Relaxed surfaces of RbMoPO5Cl (P4/nmm)

Miller indices refer to the conventional cell with roughly a = 6.6 Å, c = 7.6 Å. A slab's termination, or an adsorbate's site, needn't be the most stable one. Unless it was free, the lattice is the bulk crystal's, which may come from another functional.

A (001) slab (4 Cl, 4 Mo, 20 O, 4 P and 4 Rb atoms), relaxed in r2SCAN+U with the first 18 atoms held:
36
Lattice="9.1734 0 0 0 9.1734 0 0 0 21.1587" pbc="T T F"
Cl 0 2.293 7.749
Cl 4.587 6.88 7.749
O 4.587 2.293 10.036
O 0 6.88 10.036
O 1.43 0.863 10.1
O 7.743 0.863 10.1
O 1.43 3.724 10.1
O 7.743 3.724 10.1
O 3.156 5.45 10.1
O 6.017 5.45 10.1
O 3.156 8.31 10.1
O 6.017 8.31 10.1
Mo 0 2.293 10.369
Mo 4.587 6.88 10.369
P 2.293 0 11.032
P 6.88 0 11.032
P 2.293 4.587 11.032
P 6.88 4.587 11.032
Cl 4.587 2.293 6.644
Cl 0 6.88 6.643
Rb 6.881 0 7.34
Rb 2.293 4.586 7.34
Rb 2.293 0 7.354
Rb 6.88 4.587 7.355
Mo 4.587 2.293 11.655
Mo -0.001 6.88 11.655
O 3.17 0.875 11.95
O 6.005 0.876 11.952
O 9.172 2.294 12.023
O 3.17 3.712 11.951
O 6.005 3.71 11.951
O 1.416 5.461 11.951
O 7.754 5.465 11.951
O 4.589 6.88 12.023
O 1.417 8.298 11.95
O 7.756 8.298 11.952

A (001) slab (4 Cl, 4 Mo, 20 O, 4 P and 4 Rb atoms), relaxed in r2SCAN+U with the first 16 atoms held:
36
Lattice="9.1734 0 0 0 9.1734 0 0 0 21.1587" pbc="T T F"
O 9.172 2.294 6.639
O 4.589 6.88 6.639
O 3.17 0.875 6.712
O 6.005 0.876 6.711
O 3.17 3.712 6.711
O 6.005 3.71 6.711
O 1.416 5.461 6.711
O 7.754 5.465 6.711
O 1.417 8.298 6.712
O 7.756 8.298 6.711
Mo 4.587 2.293 7.007
Mo -0.001 6.88 7.007
P 2.293 0 7.63
P 6.88 0 7.63
P 2.293 4.587 7.63
P 6.88 4.587 7.63
Mo 0 2.293 8.29
Mo 4.587 6.88 8.29
O 1.431 0.863 8.564
O 7.743 0.863 8.564
O 4.587 2.293 8.648
O 1.431 3.724 8.564
O 7.743 3.725 8.564
O 3.156 5.45 8.564
O 6.017 5.449 8.565
O 9.172 6.88 8.648
O 3.156 8.311 8.565
O 6.017 8.311 8.564
Cl 0 2.293 10.956
Cl 4.587 6.88 10.956
Rb 2.293 0 11.326
Rb 6.88 0 11.34
Rb 2.293 4.587 11.34
Rb 6.88 4.587 11.326
Cl 4.587 2.294 12.029
Cl 0 6.88 12.029

A (001) slab with OH added as an adsorbate (4 Cl, 1 H, 4 Mo, 21 O, 4 P and 4 Rb atoms, net moment 1 μB), relaxed in r2SCAN+U with the first 8 atoms held:
38
Lattice="9.1734 0 0 0 9.1734 0 0 0 21.1587" pbc="T T F"
Cl 4.587 2.293 6.641
Cl 0 6.88 6.639
Rb 6.881 0 7.336
Rb 2.293 4.586 7.336
Rb 2.293 0 7.35
Rb 6.88 4.587 7.351
Cl 0 2.293 7.745
Cl 4.587 6.88 7.745
O 0.019 6.984 9.831
O 1.438 0.89 10.131
O 7.708 0.926 10.124
O 1.432 3.737 10.115
O 7.77 3.764 10.148
O 3.192 5.437 10.134
O 3.156 8.313 10.133
O 6.001 8.335 10.119
O 4.678 2.632 10.233
O 6.03 5.474 10.154
Mo 9.172 2.328 10.415
Mo 4.595 6.876 10.418
P 2.293 0.013 11.048
P 6.87 0.027 11.038
P 2.294 4.596 11.056
P 6.901 4.617 11.092
Mo 0.01 6.93 11.471
O 3.211 0.907 11.935
Mo 4.583 2.296 11.888
O 1.399 5.529 11.898
O 7.805 5.545 11.939
O 7.775 8.331 11.923
O 5.963 0.892 11.958
O 3.116 3.717 12.01
O 6.07 3.755 12.041
O 1.412 8.327 11.969
O 0.016 2.29 12.067
O 4.583 6.908 12.071
O 4.658 2.596 13.753
H 4.879 3.404 14.225

A (001) slab with OH added as an adsorbate (4 Cl, 1 H, 4 Mo, 21 O, 4 P and 4 Rb atoms, net moment 1 μB), relaxed in r2SCAN+U with the first 8 atoms held:
38
Lattice="9.1734 0 0 0 9.1734 0 0 0 21.1587" pbc="T T F"
Cl 4.587 2.293 6.641
Cl 0 6.88 6.639
Rb 6.881 0 7.336
Rb 2.293 4.586 7.336
Rb 2.293 0 7.35
Rb 6.88 4.587 7.351
Cl 0 2.293 7.745
Cl 4.587 6.88 7.745
O 0.069 6.959 9.828
O 1.451 0.894 10.125
O 7.721 0.934 10.127
O 1.449 3.741 10.112
O 3.226 5.429 10.128
O 3.18 8.33 10.125
O 6.026 8.336 10.111
O 4.839 2.565 10.235
O 7.787 3.772 10.156
O 6.064 5.498 10.158
Mo 0.007 2.332 10.414
Mo 4.622 6.889 10.415
P 2.311 0.021 11.041
P 6.887 0.029 11.042
P 2.319 4.597 11.044
P 6.924 4.633 11.099
Mo 0.044 6.929 11.468
O 3.22 0.926 11.93
Mo 4.593 2.301 11.888
O 1.441 5.524 11.905
O 7.844 5.551 11.944
O 7.809 8.324 11.907
O 5.983 0.868 11.975
O 3.152 3.693 11.98
O 1.442 8.33 11.965
O 0.039 2.294 12.066
O 6.085 3.792 12.057
O 4.587 6.925 12.066
O 4.812 2.534 13.754
H 5.408 3.162 14.175

A (001) slab with O added as an adsorbate (4 Cl, 4 Mo, 21 O, 4 P and 4 Rb atoms), relaxed in r2SCAN+U with the first 8 atoms held:
37
Lattice="9.1734 0 0 0 9.1734 0 0 0 21.1587" pbc="T T F"
Cl 4.587 2.293 6.641
Cl 0 6.88 6.639
Rb 6.881 0 7.336
Rb 2.293 4.586 7.336
Rb 2.293 0 7.35
Rb 6.88 4.587 7.351
Cl 0 2.293 7.745
Cl 4.587 6.88 7.745
O 9.168 8.027 7.824
O 4.586 2.184 9.87
O 9.172 6.538 9.907
O 1.432 0.808 10.145
O 7.743 0.808 10.13
O 1.434 3.659 10.144
O 3.158 8.243 10.128
O 6.013 8.241 10.112
O 7.736 3.66 10.157
O 3.162 5.387 10.165
O 6.01 5.385 10.18
Mo -0.001 2.227 10.435
Mo 4.586 6.823 10.452
P 6.889 9.092 11.05
P 2.303 4.504 11.093
P 6.869 4.503 11.111
P 2.284 9.093 11.069
Mo 4.587 2.187 11.51
Mo 0 6.749 11.531
O 1.389 8.185 11.931
O 7.781 8.184 11.914
O 3.179 0.794 11.971
O 5.995 0.792 11.953
O 3.198 3.595 11.957
O 5.975 3.593 11.974
O 1.422 5.373 12.01
O 7.752 5.374 12.024
O 9.172 2.239 12.085
O 4.586 6.862 12.101

A (001) slab with O added as an adsorbate (4 Cl, 4 Mo, 21 O, 4 P and 4 Rb atoms, net moment 2 μB), relaxed in r2SCAN+U with the first 8 atoms held:
37
Lattice="9.1734 0 0 0 9.1734 0 0 0 21.1587" pbc="T T F"
Cl 4.587 2.293 6.641
Cl 0 6.88 6.639
Rb 6.881 0 7.336
Rb 2.293 4.586 7.336
Rb 2.293 0 7.35
Rb 6.88 4.587 7.351
Cl 0 2.293 7.745
Cl 4.587 6.88 7.745
O 0.082 6.954 9.839
O 1.466 0.901 10.132
O 7.736 0.924 10.124
O 1.438 3.755 10.098
O 3.221 5.439 10.124
O 3.196 8.344 10.132
O 6.051 8.316 10.096
O 4.878 2.569 10.195
O 7.784 3.763 10.159
O 6.062 5.493 10.156
Mo 0.012 2.332 10.416
Mo 4.629 6.891 10.414
P 6.897 0.018 11.034
P 2.315 4.6 11.035
P 2.323 0.027 11.051
P 6.932 4.638 11.097
Mo 0.053 6.928 11.478
Mo 4.605 2.308 11.848
O 3.232 0.935 11.948
O 5.974 0.853 11.95
O 3.152 3.675 11.948
O 1.448 5.519 11.911
O 7.847 5.55 11.943
O 7.816 8.322 11.908
O 6.076 3.793 12.039
O 1.453 8.33 11.966
O 0.052 2.297 12.066
O 4.595 6.931 12.065
O 4.989 2.674 13.678

A (001) slab with O added as an adsorbate (4 Cl, 4 Mo, 21 O, 4 P and 4 Rb atoms), relaxed in r2SCAN+U with the first 8 atoms held:
37
Lattice="9.1734 0 0 0 9.1734 0 0 0 21.1587" pbc="T T F"
Cl 4.587 2.293 6.641
Cl 0 6.88 6.639
Rb 6.881 0 7.336
Rb 2.293 4.586 7.336
Rb 2.293 0 7.35
Rb 6.88 4.587 7.351
Cl 0 2.293 7.745
Cl 4.587 6.88 7.745
O 0.21 6.872 9.823
O 6.222 5.557 10.047
O 6.186 8.238 10.025
O 1.468 0.84 10.144
O 1.496 3.718 10.133
O 3.308 5.386 10.13
O 3.279 8.35 10.135
O 7.777 0.906 10.219
O 7.798 3.709 10.233
Mo 4.727 6.881 10.367
Mo 0.033 2.295 10.465
O 5.294 2.302 10.471
P 2.387 0.015 11.045
P 2.405 4.555 11.035
P 6.93 4.655 11.08
P 6.917 9.121 11.057
Mo 0.149 6.878 11.47
O 8.013 5.568 11.839
O 7.996 8.19 11.789
O 1.507 5.531 11.876
O 1.504 8.217 11.909
O 3.176 0.899 12.016
Mo 4.606 2.283 12.05
O 3.185 3.682 12.025
O 4.683 6.89 12.016
O 6.009 0.493 12.1
O 0.159 2.291 12.11
O 6.007 4.11 12.106
O 5.292 2.297 13.593

A (001) slab with O added as an adsorbate (4 Cl, 4 Mo, 21 O, 4 P and 4 Rb atoms, net moment 2 μB), relaxed in r2SCAN+U with the first 8 atoms held:
37
Lattice="9.1734 0 0 0 9.1734 0 0 0 21.1587" pbc="T T F"
Cl 4.587 2.293 6.641
Cl 0 6.88 6.639
Rb 6.881 0 7.336
Rb 2.293 4.586 7.336
Rb 2.293 0 7.35
Rb 6.88 4.587 7.351
Cl 0 2.293 7.745
Cl 4.587 6.88 7.745
O 9.165 7.263 9.762
O 1.381 3.937 10.029
O 7.821 3.964 10.05
O 1.511 1 10.099
O 7.643 1.025 10.095
O 3.209 8.351 10.203
O 5.956 8.361 10.199
Mo 0.002 2.451 10.333
O 3.23 5.576 10.285
O 5.954 5.579 10.284
O 4.584 3.15 10.435
Mo 4.59 6.918 10.473
P 2.327 0.143 11.076
P 6.837 0.158 11.069
P 2.193 4.684 11.114
P 6.987 4.692 11.131
Mo 9.168 7.132 11.403
O 1.324 5.725 11.834
O 7.831 5.744 11.869
O 7.772 8.487 11.941
O 3.236 0.981 11.97
O 5.929 0.983 11.977
O 0.006 2.383 11.979
Mo 4.579 2.443 12.021
O 1.401 8.472 11.957
O 2.808 3.759 12.105
O 6.368 3.752 12.101
O 4.592 7.013 12.12
O 4.586 3.051 13.599

A (001) slab with O2H added as an adsorbate (4 Cl, 1 H, 4 Mo, 22 O, 4 P and 4 Rb atoms, net moment 1 μB), relaxed in r2SCAN+U with the first 8 atoms held:
39
Lattice="9.1734 0 0 0 9.1734 0 0 0 21.1587" pbc="T T F"
Cl 4.587 2.293 6.641
Cl 0 6.88 6.639
Rb 6.881 0 7.336
Rb 2.293 4.586 7.336
Rb 2.293 0 7.35
Rb 6.88 4.587 7.351
Cl 0 2.293 7.745
Cl 4.587 6.88 7.745
O 9.124 6.876 9.822
O 7.719 0.874 10.114
O 1.427 3.7 10.147
O 7.72 3.715 10.13
O 5.982 5.437 10.119
O 3.135 5.455 10.117
O 3.127 8.298 10.142
O 5.969 8.328 10.105
O 1.425 0.878 10.171
O 4.313 2.29 10.275
Mo 9.17 2.293 10.424
Mo 4.551 6.878 10.406
P 6.86 4.592 11.045
P 6.857 9.17 11.026
P 2.282 4.591 11.065
P 2.278 9.163 11.093
Mo 9.143 6.879 11.462
O 5.98 0.889 11.949
Mo 4.593 2.28 11.938
O 1.358 5.494 11.911
O 7.736 5.481 11.943
O 1.353 8.261 11.941
O 7.732 8.274 11.914
O 3.161 0.809 12.039
O 5.975 3.7 11.963
O 3.159 3.772 12.016
O 9.105 2.299 12.075
O 4.602 6.866 12.058
O 4.003 2.346 13.837
O 5.388 2.266 14.183
H 5.61 3.192 14.381

A (001) slab with O2H added as an adsorbate (4 Cl, 1 H, 4 Mo, 22 O, 4 P and 4 Rb atoms, net moment 1 μB), relaxed in r2SCAN+U with the first 8 atoms held:
39
Lattice="9.1734 0 0 0 9.1734 0 0 0 21.1587" pbc="T T F"
Cl 4.587 2.293 6.641
Cl 0 6.88 6.639
Rb 6.881 0 7.336
Rb 2.293 4.586 7.336
Rb 2.293 0 7.35
Rb 6.88 4.587 7.351
Cl 0 2.293 7.745
Cl 4.587 6.88 7.745
O 9.155 6.989 9.823
O 7.761 0.874 10.078
O 7.701 3.726 10.144
O 1.349 3.811 10.105
O 3.112 5.517 10.118
O 6.035 8.293 10.09
O 1.502 0.975 10.173
O 5.937 5.406 10.184
O 3.188 8.382 10.153
O 4.484 2.568 10.272
Mo 9.167 2.338 10.408
Mo 4.569 6.896 10.42
P 6.879 0.023 10.999
P 2.241 4.648 11.043
P 2.32 0.059 11.09
P 6.869 4.599 11.095
Mo 9.158 6.954 11.463
O 5.975 0.917 11.873
Mo 4.579 2.337 11.938
O 7.769 5.541 11.916
O 1.355 5.565 11.917
O 1.393 8.349 11.94
O 7.757 8.342 11.935
O 3.223 0.898 12.041
O 3.069 3.767 11.967
O 9.118 2.3 12.061
O 6.068 3.711 12.08
O 4.582 6.933 12.072
O 4.17 2.93 13.78
O 5.22 2.038 14.157
H 5.976 2.641 14.272

A (001) slab with O2H added as an adsorbate (4 Cl, 1 H, 4 Mo, 22 O, 4 P and 4 Rb atoms, net moment 1 μB), relaxed in r2SCAN+U with the first 8 atoms held:
39
Lattice="9.1734 0 0 0 9.1734 0 0 0 21.1587" pbc="T T F"
Cl 4.587 2.293 6.641
Cl 0 6.88 6.639
Rb 6.881 0 7.336
Rb 2.293 4.586 7.336
Rb 2.293 0 7.35
Rb 6.88 4.587 7.351
Cl 0 2.293 7.745
Cl 4.587 6.88 7.745
O 9.137 6.925 9.831
O 4.438 2.447 10.016
O 1.42 0.876 10.141
O 7.727 0.886 10.125
O 1.423 3.733 10.137
O 7.744 3.743 10.145
O 3.147 5.462 10.134
O 6.007 5.462 10.138
O 3.143 8.315 10.148
O 5.997 8.328 10.125
Mo 9.163 2.305 10.421
Mo 4.578 6.893 10.42
P 2.277 0.01 11.083
P 6.865 0.018 11.056
P 2.256 4.628 11.062
P 6.875 4.606 11.08
Mo 9.141 6.917 11.471
Mo 4.583 2.3 11.657
O 1.36 5.524 11.934
O 7.753 8.305 11.947
O 3.154 0.881 11.991
O 5.984 0.898 11.957
O 6.004 3.729 11.988
O 3.113 3.774 12.026
O 7.764 5.517 11.952
O 1.368 8.293 11.956
O 0 2.302 12.074
O 4.58 6.875 12.073
H 3.152 3.792 13.609
O 4.397 2.508 13.965
O 3.561 3.391 14.449

A (001) slab (4 Cl, 4 Mo, 20 O, 4 P and 4 Rb atoms), relaxed in r2SCAN+U with the first 8 atoms held:
36
Lattice="9.1734 0 0 0 9.1734 0 0 0 21.1587" pbc="T T F"
Cl 4.587 2.293 6.641
Cl 0 6.88 6.639
Rb 6.881 0 7.336
Rb 2.293 4.586 7.336
Rb 2.293 0 7.35
Rb 6.88 4.587 7.351
Cl 0 2.293 7.745
Cl 4.587 6.88 7.745
O 4.584 2.296 9.869
O 9.172 6.881 9.869
O 1.428 0.858 10.143
O 7.741 0.869 10.131
O 1.431 3.719 10.13
O 7.748 3.725 10.147
O 3.16 5.449 10.13
O 6.021 5.451 10.143
O 3.156 8.306 10.147
O 6.012 8.312 10.13
Mo 0.001 2.292 10.424
Mo 4.588 6.879 10.424
P 6.878 0.002 11.065
P 2.294 4.586 11.064
P 6.882 4.587 11.083
P 2.292 9.171 11.082
Mo 4.585 2.295 11.508
Mo 9.172 6.881 11.508
O 1.401 5.479 11.947
O 7.77 8.284 11.949
O 3.184 0.893 11.965
O 5.986 0.893 11.952
O 3.184 3.696 11.953
O 5.987 3.695 11.965
O 7.773 5.48 11.969
O 1.4 8.28 11.968
O 0.004 2.29 12.076
O 4.59 6.877 12.076
